Relaxed structures from a DFT study of these cases:
- the sublimation Al2(C12H27O4Si)2(Me)4(s) → Al2(C12H27O4Si)2(Me)4(g) (C12H27O4Si has SMILES CC(C)(C)O[Si]([O-])(OC(C)(C)C)OC(C)(C)C); molecular crystal, 2 formula units per primitive cell
- the sublimation 1/2 Al2(C12H27O4Si)2(Me)4(s) → AlC14H33O4Si(g) (C12H27O4Si has SMILES CC(C)(C)O[Si]([O-])(OC(C)(C)C)OC(C)(C)C); molecular crystal, 2 formula units per primitive cell
- solid Al2(C12H27O4Si)2(Me)4 (C12H27O4Si has SMILES CC(C)(C)O[Si]([O-])(OC(C)(C)C)OC(C)(C)C); molecular crystal, 2 formula units per primitive cell
- gaseous Al2(C12H27O4Si)2(Me)4 (C12H27O4Si has SMILES CC(C)(C)O[Si]([O-])(OC(C)(C)C)OC(C)(C)C); 2 formula units per primitive cell
- gaseous AlC14H33O4Si, the monomer of Al2(C12H27O4Si)2(Me)4 (C12H27O4Si has SMILES CC(C)(C)O[Si]([O-])(OC(C)(C)C)OC(C)(C)C); 2 formula units per primitive cell

They can include metastable forms, forms that only their symmetry keeps from distorting, and reference structures, such as a clean host or a free molecule. Many lattices were held, and may come from another functional.

The crystal (AlC14H33O4Si), relaxed in rev-vdW-DF2 with the lattice free:
{"group": "Pnn2", "cell": {"a": 14.345, "b": 14.528, "c": 9.214}, "sites": [["Al", "4c", 0.0575, 0.9216, 0.2065], ["C", "4c", 0.0325, 0.3716, 0.2589], ["C", "4c", 0.0875, 0.8959, 0.4118], ["C", "4c", 0.1092, 0.0727, 0.8117], ["C", "4c", 0.1094, 0.6472, 0.7061], ["C", "4c", 0.1123, 0.3051, 0.2896], ["C", "4c", 0.1132, 0.8489, 0.0485], ["C", "4c", 0.1171, 0.2817, 0.451], ["C", "4c", 0.1171, 0.2433, 0.8602], ["C", "4c", 0.1409, 0.5591, 0.9358], ["C", "4c", 0.1702, 0.1521, 0.8647], ["C", "4c", 0.1722, 0.5759, 0.7797], ["C", "4c", 0.173, 0.4858, 0.6943], ["C", "4c", 0.2046, 0.3447, 0.2351], ["C", "4c", 0.2406, 0.6583, 0.275], ["H", "4c", 0.0281, 0.387, 0.142], ["H", "4c", 0.029, 0.9148, 0.484], ["H", "4c", 0.0343, 0.6581, 0.2945], ["H", "4c", 0.0376, 0.6207, 0.6993], ["H", "4c", 0.044, 0.4366, 0.3179], ["H", "4c", 0.0454, 0.0672, 0.8772], ["H", "4c", 0.0501, 0.2525, 0.4874], ["H", "4c", 0.0543, 0.2407, 0.9285], ["H", "4c", 0.0705, 0.5288, 0.9375], ["H", "4c", 0.0889, 0.0838, 0.6976], ["H", "4c", 0.0923, 0.8706, 0.9385], ["H", "4c", 0.0932, 0.7759, 0.0609], ["H", "4c", 0.0957, 0.2583, 0.748], ["H", "4c", 0.1021, 0.4567, 0.6903], ["H", "4c", 0.104, 0.8229, 0.4336], ["H", "4c", 0.1077, 0.7115, 0.7694], ["H", "4c", 0.1319, 0.3439, 0.515], ["H", "4c", 0.1342, 0.6622, 0.5956], ["H", "4c", 0.1392, 0.6243, 0.9965], ["H", "4c", 0.1473, 0.0071, 0.8188], ["H", "4c", 0.1482, 0.9369, 0.448], ["H", "4c", 0.1618, 0.2999, 0.8985], ["H", "4c", 0.1726, 0.231, 0.4709], ["H", "4c", 0.1891, 0.5115, 0.9909], ["H", "4c", 0.1901, 0.8512, 0.052], ["H", "4c", 0.1966, 0.7154, 0.3139], ["H", "4c", 0.197, 0.4975, 0.5822], ["H", "4c", 0.2008, 0.5936, 0.2834], ["H", "4c", 0.2016, 0.3576, 0.1174], ["H", "4c", 0.2189, 0.4349, 0.7468], ["H", "4c", 0.2191, 0.4105, 0.2901], ["H", "4c", 0.2371, 0.7978, 0.758], ["H", "4c", 0.2428, 0.1704, 0.66], ["O", "4c", 0.0695, 0.0495, 0.1791], ["O", "4c", 0.0893, 0.2209, 0.2115], ["O", "4c", 0.2016, 0.1332, 0.0122], ["O", "4c", 0.2332, 0.1121, 0.2912], ["Si", "4c", 0.1516, 0.1299, 0.171]]}

A free molecule (2 Al, 28 C, 66 H, 8 O and 2 Si atoms), relaxed in rev-vdW-DF2:
106
pbc="F F F"
H 2.874 4.451 1.521
H 4.643 4.211 1.606
H 3.537 2.913 2.141
H 4.641 1.281 0.568
H 5.757 2.533 -0.05
H 4.708 1.628 -1.183
H 3.015 4.99 -0.946
H 3.772 3.828 -2.075
H 4.783 4.751 -0.934
H 0.18 4.109 0.321
H -0.897 5.43 -0.208
H 0.805 5.401 -0.743
H -1.011 4.312 -3.832
H 0.167 5.481 -3.171
H -1.558 5.596 -2.716
H -1.534 2.438 -0.617
H -1.973 2.503 -2.345
H -2.573 3.756 -1.221
H 4.532 0.616 -4.065
H 3.592 0.116 -5.5
H 3.367 -0.731 -3.942
H 1.965 3.337 -4.32
H 2.712 2.549 -5.741
H 3.719 2.978 -4.334
H 0.889 -0.271 -3.994
H 1.039 0.596 -5.543
H 0.288 1.413 -4.147
H -3.34 -4.117 -1.51
H -2.547 -5.712 -1.659
H -1.692 -4.235 -2.188
H 0.259 -4.791 -0.692
H -0.546 -6.265 -0.082
H 0.012 -5.009 1.063
H -3.722 -4.484 0.964
H -2.341 -4.852 2.038
H -2.929 -6.08 0.887
H -3.842 -1.486 -0.228
H -5.42 -0.905 0.368
H -4.828 -2.519 0.845
H -4.277 -0.524 3.966
H -5.027 -2 3.294
H -5.706 -0.393 2.9
H -2.779 0.652 0.726
H -2.924 1.004 2.468
H -4.34 1.196 1.396
H 1.009 -4.585 3.924
H 1.228 -3.569 5.378
H 1.905 -3.045 3.809
H -2.382 -3.038 4.33
H -1.349 -3.525 5.706
H -1.479 -4.583 4.277
H 0.675 -0.85 3.955
H -0.045 -1.308 5.518
H -1.106 -0.827 4.168
H 3.019 -0.589 0.725
H 2.2 -1.411 2.059
H 3.009 0.148 2.341
H 0.688 2.699 2.47
H -0.423 1.534 3.208
H -0.923 2.437 1.769
H 1.503 -2.65 -0.839
H 1.974 -1.578 -2.165
H 0.749 -2.839 -2.436
H -2.416 -1.462 -2.426
H -1.695 -0.017 -3.154
H -2.662 0.131 -1.679
O 2.374 2.484 -0.148
O 0.615 3.111 -2.181
O 2.525 1.348 -2.576
O -1.583 -3.05 0.128
O -2.674 -1.637 2.233
O -0.379 -2.885 2.522
O 0.593 0.804 -0.722
O -0.547 -0.838 0.721
C 3.683 3.714 1.401
C 4.763 2.078 -0.181
C 3.814 4.242 -1.056
C -0.07 4.772 -0.52
C -0.738 4.898 -2.941
C -1.713 3.112 -1.466
C 3.554 0.248 -4.408
C 2.727 2.613 -4.642
C 1.082 0.713 -4.449
C -2.379 -4.648 -1.434
C -0.43 -5.181 0.071
C -2.754 -5.002 1.029
C -4.521 -1.483 0.636
C -4.774 -0.95 3.081
C -3.447 0.584 1.597
C 1.055 -3.549 4.291
C -1.442 -3.534 4.609
C -0.178 -1.36 4.426
C 3.671 3.135 -0.011
C -0.482 3.97 -1.755
C 2.455 1.239 -4.029
C -1.787 -4.484 -0.036
C -3.853 -0.865 1.865
C -0.249 -2.819 3.973
C 2.395 -0.418 1.619
C -0.066 1.928 2.24
C 1.111 -2.093 -1.708
C -1.921 -0.505 -2.19
Al 0.72 0.499 1.137
Al -0.279 -0.815 -1.148
Si 1.524 1.967 -1.45
Si -1.324 -2.111 1.445

A free molecule (1 Al, 14 C, 33 H, 4 O and 1 Si atoms), relaxed in rev-vdW-DF2:
53
pbc="F F F"
H -4.076 -0.115 2.064
H -3.361 1.329 1.306
H -3.45 1.193 3.071
H -2.022 -2.176 3.795
H -0.662 -1.234 4.423
H -0.396 -2.404 3.121
H -1.276 -3.466 0.517
H -2.634 -3.628 -0.635
H -2.846 -2.685 0.861
H -3.574 -0.663 -0.471
H -3.357 -1.526 -2.019
H -2.499 0.017 -1.724
H 0.228 -2.548 -1.309
H -0.279 -1.116 -2.249
H -1.092 -2.683 -2.504
H 1.491 -1.427 2.136
H 3.062 -2.233 1.903
H 1.743 -2.513 0.735
H 4.056 -0.178 -1.109
H 3.306 -1.798 -1.145
H 4.627 -1.451 0.008
H 2.514 0.886 2.144
H 3.638 1.369 0.837
H 4.135 0.138 2.028
H -1.676 2.761 -2.83
H -0.731 4.268 -2.665
H -1.726 3.68 -1.3
H 1.813 1.455 -2.373
H 1.427 2.94 -3.296
H 0.404 1.487 -3.472
H 0.271 3.644 0.268
H 1.289 4.295 -1.05
H 1.768 2.795 -0.219
O -0.1 0.874 1.764
O -1.017 -0.843 0.346
O 1.613 -0.014 -0.232
O -0.48 1.392 -0.967
Al -1.48 -0.217 2.197
C -3.258 0.622 2.146
C -1.102 -1.645 3.498
C -2.131 -2.943 0.064
C -2.848 -0.915 -1.258
C -0.637 -2.027 -1.746
C 2.218 -1.757 1.38
C 3.74 -1.029 -0.487
C 3.283 0.524 1.446
C -1.08 3.369 -2.134
C 0.995 2.081 -2.758
C 0.906 3.372 -0.589
C -1.67 -1.692 -0.675
C 2.714 -0.575 0.549
C 0.106 2.562 -1.611
Si 0.115 0.447 0.222
